Relaxed structures from a DFT study of an interstitial N2 molecule in amorphous In-Ga-Zn oxide (In:Ga:Zn = 1:1:2)

They can include metastable forms and reference structures, such as a clean host or a free molecule. Learned potentials proposed many of the starting structures, and made any amorphous part.

A periodic cell (Ga18In18N2O90Zn36), relaxed in r2SCAN:
164
Lattice="12.8336 0 0 0 12.8336 0 0 0 12.8336" pbc="T T T"
O 7.817 9.341 0.048
O 2.194 12.598 0.015
O 11.471 5.404 0.142
O 8.08 5.952 0.11
O 3.039 7.19 0.061
Zn 4.88 7.903 0.065
Zn 5.697 12.325 0.062
Zn 11.774 1.641 0.494
O 7.58 12.666 0.669
Zn 8.096 7.624 1.029
Ga 8.257 1.607 1.109
O 3.619 2.095 1.114
O 12.442 12.706 1.12
O 0.651 7.154 1.213
O 10.111 7.828 1.219
O 1.597 10.045 1.338
Zn 3.057 11.218 1.304
Ga 2.11 1.074 1.38
O 10.085 1.351 1.373
O 0.767 2.372 1.377
O 9.913 10.655 1.38
Zn 7.908 10.794 1.399
O 5.562 4.599 1.484
Ga 2.22 6.214 1.465
O 4.864 11.507 1.579
N 9.514 4.122 1.707
In 11.633 6.538 1.948
O 5.405 7.779 1.881
Zn 4.12 3.531 2.259
In 10.76 12.377 2.254
Zn 10.352 9.183 2.6
N 9.471 4.582 2.699
O 2.544 4.78 2.652
O 7.792 2.064 2.823
Zn 0.744 3.631 2.821
In 6.265 5.995 2.817
Zn 1.084 8.796 2.834
O 2.468 0.031 2.894
O 7.924 7.188 2.9
O 2.596 7.475 3.022
O 7.059 10.516 3.108
O 12.012 8.434 3.213
O 12.217 5.04 3.251
Ga 4.321 8.145 3.292
Ga 5.338 11.109 3.31
Zn 1.015 11.862 3.594
O 9.211 12.394 3.652
Zn 6.513 2.898 3.934
O 12.091 12.473 3.884
O 4.615 2.747 4.034
O 4.159 9.826 3.966
Zn 3.709 0.873 4.211
O 4.846 6.644 4.347
O 9.385 9.387 4.298
Ga 8.384 10.925 4.321
O 1.075 10.114 4.399
In 9.039 1.477 4.462
O 7.006 4.816 4.47
In 2.904 5.791 4.525
Ga 8.431 7.808 4.537
O 5.229 12.457 4.552
O 0.698 3.293 4.741
Zn 11.967 9.504 4.84
O 9.745 6.55 4.971
Ga 12.575 4.836 5.08
Ga 8.786 4.999 5.213
O 1.061 6.162 5.341
O 9.292 3.298 5.382
Zn 2.738 9.974 5.399
O 7.161 1.546 5.58
O 7.052 7.827 5.723
Ga 11.701 12.593 5.67
O 3.042 1.432 5.924
Ga 6.426 12.749 5.941
O 10.292 0.847 6.041
O 7.705 11.377 5.967
O 11.132 10.862 6.075
Zn 1.238 2.124 6.155
In 4.363 2.923 6.271
O 3.741 4.972 6.254
In 6.078 5.885 6.283
O 12.138 8.229 6.343
O 2.742 8.205 6.383
O 0.389 0.354 6.525
O 11.635 4.988 6.64
Zn 10.756 6.774 6.634
Ga 0.999 7.511 6.573
O 2.874 11.452 6.674
Zn 7.857 2.947 6.858
O 8.118 5.347 6.93
Zn 7.04 9.277 6.999
O 6.082 3.743 7.098
Zn 9.396 11.304 7.16
O 5.161 9.689 7.324
Zn 11.884 9.821 7.547
O 5.662 12.615 7.61
Ga 4.115 8.203 7.688
O 8.745 9.603 7.749
Ga 4.354 11.304 7.693
Ga 1.425 12.146 7.653
O 1.364 3.378 7.753
Zn 10.387 1.545 7.86
Zn 2.812 4.696 7.956
O 5.316 6.854 8.002
Zn 12.47 4.113 8.18
O 0.681 10.593 8.195
O 0.744 6.954 8.286
O 3.915 2.977 8.441
O 8.967 2.849 8.451
O 10.06 6.78 8.48
O 10.199 12.451 8.454
In 8.935 5.01 8.82
O 11.761 2.346 8.967
Zn 2.262 2.295 9.142
O 1.683 0.382 9.189
In 5.689 3.556 9.257
O 3.241 8.478 9.299
O 11.464 9.165 9.309
In 9.279 8.71 9.493
O 4.043 11.561 9.507
Ga 2.002 7.171 9.583
O 6.701 1.788 9.734
O 2.921 5.594 9.655
In 11.813 7.088 9.691
Zn 6.173 6.818 9.84
In 5.772 12.808 9.794
O 7.062 5.014 9.855
Zn 12.796 1.069 10.035
O 12.347 5.059 10.002
O 7.234 8.458 10.045
Zn 0.192 10.255 10.031
Ga 10.495 12.084 10.191
In 8.523 2.36 10.587
Zn 11.357 3.485 10.618
Zn 3.588 9.958 10.552
O 9.596 4.239 10.747
O 12.274 12.101 10.714
Zn 2.791 0.07 10.906
O 0.787 7.313 10.976
O 9.57 10.634 10.957
O 6.778 11.456 11.05
O 9.578 0.634 11.094
O 2.443 2.139 11.079
O 10.148 7.555 11.115
O 1.777 10.229 11.242
O 4.96 3.781 11.365
Ga 6.708 9.608 11.368
O 4.694 0.424 11.571
In 3.602 5.42 11.598
O 5.423 6.462 11.644
O 12.423 2.275 11.657
Zn 8.431 12.103 11.821
Zn 0.189 5.586 11.902
O 4.939 9.511 11.853
Zn 4.18 2.207 12.109
Zn 9.79 5.785 12.096
Zn 1.28 3.022 12.339
O 12.27 9.615 12.322
In 6.628 4.645 12.414
O 7.676 2.686 12.544
In 10.258 9.246 12.455
In 1.306 8.576 12.591
In 0.406 11.429 12.621
O 1.872 4.845 12.675

A periodic cell (Ga18In18N2O90Zn36), relaxed in HSE06:
164
Lattice="12.8336 0 0 0 12.8336 0 0 0 12.8336" pbc="T T T"
O 3.028 7.188 0.045
O 7.818 9.338 0.049
O 2.185 12.604 0.02
O 11.473 5.421 0.137
O 8.079 5.937 0.093
Zn 4.87 7.896 0.058
Zn 5.697 12.348 0.09
Zn 11.79 1.628 0.494
O 7.581 12.664 0.666
Zn 8.115 7.604 1.018
Ga 8.263 1.601 1.114
O 3.619 2.106 1.107
O 12.433 12.689 1.12
O 0.656 7.156 1.196
O 10.122 7.832 1.215
O 1.603 10.04 1.322
Zn 3.049 11.234 1.299
Ga 2.122 1.081 1.382
O 10.086 1.335 1.353
O 0.776 2.368 1.373
O 9.916 10.655 1.388
Zn 7.912 10.785 1.403
O 5.592 4.594 1.521
Ga 2.225 6.228 1.459
O 4.856 11.513 1.592
N 9.56 4.106 1.718
In 11.647 6.549 1.93
O 5.383 7.767 1.88
In 10.751 12.379 2.25
Zn 4.125 3.532 2.262
O 2.551 4.797 2.644
Zn 10.349 9.178 2.605
N 9.469 4.566 2.699
O 7.806 2.053 2.829
Zn 0.738 3.641 2.809
In 6.253 6.013 2.836
Zn 1.086 8.815 2.827
O 2.465 0.049 2.899
O 7.908 7.197 2.897
O 2.589 7.48 3.015
O 7.057 10.536 3.111
O 12.223 5.064 3.241
O 12.017 8.447 3.204
Ga 4.309 8.149 3.288
Ga 5.336 11.111 3.317
Zn 1.005 11.887 3.6
O 9.218 12.396 3.66
Zn 6.532 2.911 3.931
O 12.071 12.458 3.88
O 4.633 2.748 4.033
O 4.165 9.824 3.968
Zn 3.728 0.878 4.218
O 4.832 6.655 4.344
O 9.365 9.385 4.291
Ga 8.384 10.93 4.319
O 1.09 10.131 4.392
In 9.028 1.463 4.481
O 6.996 4.835 4.479
In 2.909 5.797 4.514
Ga 8.422 7.805 4.534
O 5.231 12.447 4.568
O 0.678 3.287 4.723
Zn 11.998 9.505 4.843
O 9.725 6.548 4.98
Ga 12.585 4.84 5.065
Ga 8.774 4.999 5.217
O 1.077 6.154 5.34
O 9.262 3.295 5.365
Zn 2.743 9.98 5.408
O 7.163 1.529 5.591
O 7.052 7.814 5.727
Ga 11.693 12.59 5.667
O 3.054 1.46 5.921
O 10.306 0.864 6.037
O 7.713 11.379 5.965
Ga 6.427 12.738 5.957
Zn 1.239 2.129 6.141
O 11.135 10.86 6.08
O 3.732 4.976 6.239
In 4.36 2.949 6.26
In 6.09 5.884 6.302
O 12.151 8.223 6.339
O 2.733 8.212 6.396
O 0.399 0.341 6.495
O 11.65 4.99 6.622
Zn 10.758 6.764 6.636
Ga 1.003 7.497 6.574
O 2.876 11.451 6.697
Zn 7.849 2.948 6.855
O 8.118 5.334 6.936
Zn 7.032 9.256 7.011
O 6.072 3.745 7.093
Zn 9.395 11.284 7.169
O 5.154 9.689 7.343
Zn 11.899 9.81 7.545
Ga 1.417 12.152 7.65
O 5.672 12.598 7.628
O 1.37 3.377 7.748
Ga 4.109 8.204 7.693
Ga 4.354 11.304 7.713
O 8.729 9.597 7.774
Zn 10.371 1.536 7.873
Zn 2.814 4.698 7.955
O 5.314 6.86 7.997
Zn 12.478 4.112 8.172
O 0.668 10.613 8.207
O 0.74 6.954 8.285
O 3.927 3.002 8.438
O 8.947 2.842 8.458
O 10.056 6.759 8.489
O 10.195 12.441 8.459
In 8.926 4.996 8.821
O 11.759 2.348 8.959
Zn 2.285 2.283 9.121
O 1.673 0.391 9.18
In 5.697 3.548 9.258
O 3.231 8.475 9.297
O 11.459 9.151 9.303
In 9.281 8.698 9.498
O 4.044 11.571 9.522
Ga 1.991 7.175 9.583
O 2.915 5.607 9.655
In 11.806 7.085 9.689
O 6.687 1.785 9.753
O 7.056 5.008 9.827
In 5.78 12.798 9.808
Zn 6.18 6.811 9.851
Zn 12.789 1.072 10.038
O 12.34 5.07 9.998
Zn 0.178 10.264 10.038
O 7.249 8.445 10.06
Ga 10.486 12.086 10.195
In 8.506 2.362 10.596
Zn 11.361 3.487 10.602
Zn 3.586 9.952 10.552
O 9.589 4.222 10.735
O 12.261 12.107 10.725
Zn 2.796 0.076 10.906
O 0.776 7.328 10.968
O 9.581 10.634 10.97
O 6.788 11.446 11.032
O 9.552 0.636 11.072
O 2.45 2.131 11.069
O 10.153 7.566 11.114
O 1.773 10.23 11.248
O 4.968 3.789 11.374
Ga 6.718 9.605 11.368
O 4.705 0.421 11.577
In 3.6 5.416 11.583
O 12.422 2.283 11.656
O 5.416 6.441 11.652
O 4.951 9.497 11.839
Zn 8.427 12.099 11.818
Zn 0.195 5.6 11.9
Zn 4.182 2.206 12.099
Zn 9.792 5.777 12.082
Zn 1.288 3.016 12.329
O 12.27 9.626 12.325
In 6.616 4.636 12.451
In 10.266 9.249 12.457
O 7.677 2.688 12.556
In 1.297 8.581 12.584
In 0.407 11.428 12.625
O 1.879 4.843 12.654
